Relaxed structures: Fm-3m Ir(111) on P6422 TaSi2(0001)

3 cells of Ir(111) on 1 of TaSi2(0001), with [11-2] along [11-20]; the film is strained by +1.6% and +1.6% in the plane and −0.6% along its normal. The learned potential PET-MAD placed the film on the substrate, for up to three pairs of terminations. DFT then relaxed up to 6 Å on each side of the interface, with the rest of the substrate held and the rest of the film rigid, and the same atoms of each slab alone.

The strained slab of Fm-3m Ir(111) alone (Ir18), relaxed in r2SCAN+rVV10:
18
Lattice="4.7672 0 0 -2.3836 4.1285 0 0 0 24" pbc="T T F"
Ir 2.398 1.341 6.578
Ir 0.015 2.715 6.577
Ir 2.397 4.092 6.577
Ir 3.99 1.345 8.722
Ir 1.606 2.721 8.722
Ir -0.777 4.098 8.722
Ir 0.815 1.352 10.904
Ir -1.569 2.728 10.904
Ir 0.815 4.104 10.904
Ir 2.399 1.345 13.113
Ir 0.015 2.722 13.113
Ir 2.399 4.098 13.113
Ir 3.99 1.345 15.3
Ir 1.606 2.721 15.3
Ir -0.777 4.097 15.3
Ir 0.809 1.343 17.439
Ir 3.193 2.719 17.439
Ir 0.809 4.095 17.439
